Relaxed structures: Ni(111) on SiO2(111) (α-cristobalite structure)

The metal film is strained to fit the substrate, and the learned potential PET-MAD placed it. DFT then relaxed the substrate's upper half and the film's two nearest planes, with the rest of the film rigid.

The substrate's slab alone (64 O and 32 Si atoms), relaxed in r2SCAN+rVV10:
96
Lattice="3.4627 7.5825 0 -10.388 7.5825 0 0 0 30.7604" pbc="T T F"
O -2.411 3.784 5.529
O -7.701 6.009 5.5
O -0.775 6.009 5.5
O -5.874 11.367 5.529
Si -2.127 5.378 5.773
Si -5.589 12.96 5.773
O -1.011 1.303 6.311
O -3.414 6.261 6.253
O -4.474 8.885 6.311
O -6.877 13.843 6.253
Si -2.056 2.553 6.587
Si -5.518 10.136 6.587
O -6.952 9.458 6.882
O -0.027 9.458 6.882
Si -3.734 7.641 7.119
Si 3.191 7.641 7.119
O -9.209 8.147 7.672
O -2.284 8.147 7.672
O 1.288 3.142 7.767
O -1.386 3.483 7.754
O -2.175 10.724 7.767
O -4.848 11.066 7.754
Si -8.193 9.394 7.913
Si -1.268 9.394 7.913
O -4.711 7.22 8.347
O 2.214 7.22 8.347
Si 0.019 3.789 8.517
Si -3.444 11.372 8.517
O -6.625 5.366 8.651
O 0.3 5.366 8.651
Si -5.535 6.3 9.413
Si 1.39 6.3 9.413
O -7.479 9.394 9.36
O -0.554 9.394 9.36
O -0.203 3.077 9.959
O -3.666 10.66 9.959
O -4.538 5.367 10.265
O 2.387 5.367 10.265
O -6.409 7.231 10.412
O 0.516 7.231 10.412
Si -6.932 8.723 10.718
Si -0.007 8.723 10.718
O -2.21 4.555 10.861
O -5.673 12.137 10.861
Si -1.303 3.244 11.119
Si -4.766 10.826 11.119
O -2.21 1.932 11.377
O -5.673 9.515 11.377
Si -3.463 5.339 11.508
Si -6.925 12.921 11.508
O -8.101 8.747 11.8
O -1.176 8.747 11.8
O -2.889 6.788 11.879
O -6.351 14.37 11.879
O -0.466 3.417 12.506
O -3.929 11 12.506
O -4.311 4.766 12.754
Si -8.896 7.754 12.78
Si -1.971 7.754 12.78
O -7.774 12.349 12.754
O 0.463 1.091 13.596
O -3 8.673 13.596
O -7.862 6.953 13.717
O -0.937 6.953 13.717
Si 0.001 2.612 13.821
Si -3.462 10.195 13.821
Si -4.858 4.79 14.292
Si 2.067 4.79 14.292
O 1.197 3.441 14.521
O -2.266 11.023 14.521
O -1.276 2.414 14.792
O -5.704 6.073 14.797
O 1.221 6.073 14.797
O -4.738 9.996 14.792
O -3.446 4.674 15.104
O -6.909 12.257 15.104
Si -7.223 6.8 15.224
Si -0.298 6.8 15.224
O -6.441 8.196 15.828
O 0.484 8.196 15.828
O -0.936 5.356 15.923
O -4.398 12.939 15.923
O -8.724 7.7 15.954
O -1.798 7.7 15.954
Si -1.893 1.751 16.117
Si -5.356 9.334 16.117
Si -2.371 4.687 16.299
Si -5.834 12.27 16.299
Si -10.008 7.342 16.724
Si -3.082 7.342 16.724
O -2.29 3.155 16.928
O -5.752 10.738 16.928
O -0.72 0.872 16.973
O -4.183 8.455 16.973
O -3.132 5.852 17.315
O -6.595 13.434 17.315

The strained film alone (84 Ni atoms), relaxed in r2SCAN+rVV10:
84
Lattice="3.4627 7.5825 0 -10.388 7.5825 0 0 0 30.7604" pbc="T T F"
Ni -0.058 2.019 19.432
Ni -2.531 2.38 19.432
Ni 1.426 3.825 19.432
Ni -1.047 4.186 19.432
Ni -3.52 4.547 19.432
Ni -5.994 4.908 19.432
Ni 0.437 5.991 19.432
Ni -2.036 6.352 19.432
Ni -4.51 6.713 19.432
Ni -6.983 7.074 19.432
Ni -9.456 7.435 19.432
Ni 1.921 7.796 19.432
Ni -0.552 8.158 19.432
Ni -3.026 8.519 19.432
Ni -5.499 8.88 19.432
Ni -7.972 9.241 19.432
Ni -1.542 10.324 19.432
Ni -4.015 10.685 19.432
Ni -6.488 11.046 19.432
Ni -5.004 12.851 19.432
Ni -7.478 13.213 19.432
Ni -0.213 0.648 21.437
Ni -1.202 2.814 21.437
Ni -3.675 3.175 21.437
Ni 0.282 4.62 21.437
Ni -2.191 4.981 21.437
Ni -4.665 5.342 21.437
Ni -7.138 5.703 21.437
Ni 1.766 6.425 21.437
Ni -0.708 6.786 21.437
Ni -3.181 7.147 21.437
Ni -5.654 7.508 21.437
Ni -8.127 7.869 21.437
Ni 0.776 8.591 21.437
Ni -1.697 8.952 21.437
Ni -4.17 9.314 21.437
Ni -6.643 9.675 21.437
Ni -9.117 10.036 21.437
Ni -2.686 11.119 21.437
Ni -5.16 11.48 21.437
Ni -7.633 11.841 21.437
Ni -6.149 13.646 21.437
Ni -1.36 1.437 23.451
Ni 0.124 3.243 23.451
Ni -2.349 3.604 23.451
Ni -4.823 3.965 23.451
Ni 1.608 5.048 23.451
Ni -0.865 5.409 23.451
Ni -3.339 5.77 23.451
Ni -5.812 6.131 23.451
Ni -8.285 6.492 23.451
Ni 3.092 6.853 23.451
Ni 0.619 7.214 23.451
Ni -1.855 7.575 23.451
Ni -4.328 7.936 23.451
Ni -6.801 8.298 23.451
Ni -9.275 8.659 23.451
Ni -0.371 9.381 23.451
Ni -2.844 9.742 23.451
Ni -5.317 10.103 23.451
Ni -7.791 10.464 23.451
Ni -3.833 11.908 23.451
Ni -6.307 12.269 23.451
Ni -0.041 1.919 25.452
Ni -2.514 2.28 25.452
Ni 1.443 3.724 25.452
Ni -1.03 4.085 25.452
Ni -3.504 4.446 25.452
Ni -5.977 4.807 25.452
Ni 0.454 5.89 25.452
Ni -2.02 6.251 25.452
Ni -4.493 6.613 25.452
Ni -6.966 6.974 25.452
Ni -9.44 7.335 25.452
Ni 1.938 7.696 25.452
Ni -0.536 8.057 25.452
Ni -3.009 8.418 25.452
Ni -5.482 8.779 25.452
Ni -7.956 9.14 25.452
Ni -1.525 10.223 25.452
Ni -3.998 10.584 25.452
Ni -6.472 10.945 25.452
Ni -4.988 12.751 25.452
Ni -7.461 13.112 25.452
